Crystal record: TlLiCa3O4 (Cm)

TlLiCa3O4 was modelled from CsLiCd3O4 (Cm; itself a constructed crystal) by replacing Cs by Tl, then replacing Cd by Ca.

The DFT code relaxed the cell in r2SCAN, with the DFT code's soft PAW datasets, plane waves to 500 eV, Gaussian smearing of 0.02 eV. That geometry also served for the hybrid HSE06. A copy was also relaxed with PBEsol.

Computing times, on virtual CPUs of a shared AMD EPYC server
Method | k-points | One run
r2SCAN | 7×7×7 | 2.2 min on 1 CPU
PBEsol | 7×7×7 | 74 s on 1 CPU
r2SCAN+D4 | 7×7×7 | 73 s on 1 CPU
HSE06 | 4×4×4 | 75 s on 1 CPU
DD-r2SCANH+SOC | 4×4×4 | 3.3 min on 6 CPUs
One run is the wall time to compute the 9-atom cell from scratch, at fixed geometry with those k-points, plus any analysis of its bands, orbitals and charges, which differs between methods. One run of DD-r2SCANH+SOC leaves out the run for its permittivity.

A machine-learned potential finds that this structure, once disturbed, distorts and gains at least 9 meV per atom. Spin-orbit coupling is left out of the properties listed below, though the crystal holds Tl.

Property | Method and value
Band gap (eV) | r2SCAN gives 2.61, HSE06 gives 3.27, PBEsol gives 2.20
Formation energy (eV/atom) | r2SCAN gives −2.396, PBEsol gives −2.263
Volume per atom (Å³) | r2SCAN gives 16.48, PBEsol gives 15.96
Mean static permittivity | r2SCAN gives 19.6
Bulk modulus (GPa) | PBEsol gives 58

In r2SCAN the gap is indirect; the valence edge is mainly O p. The machine-learned potential MACE-MPA-0 disagrees on the bulk modulus, giving 35 GPa.

At 0 K, r2SCAN finds no imaginary vibration at the zone centre, though PBEsol finds a vibration that is very soft or unstable.

The crystal is monoclinic (Cm). Its primitive cell in extended XYZ format, in Å:
9
Lattice="0 -3.821 0 -6.3013 1.9105 0.0762 -0.1596 1.9105 -6.1592" pbc="T T T"
Li -5.051 1.911 -3.75
O -4.378 1.911 -5.542
O -1.488 0 -3.409
O -4.909 0 -3.258
O -2.359 -1.911 -0.983
Ca -3.311 0 -1.58
Ca -3.081 0 -4.986
Ca -0.768 -1.911 -2.522
Tl -6.108 0 -5.684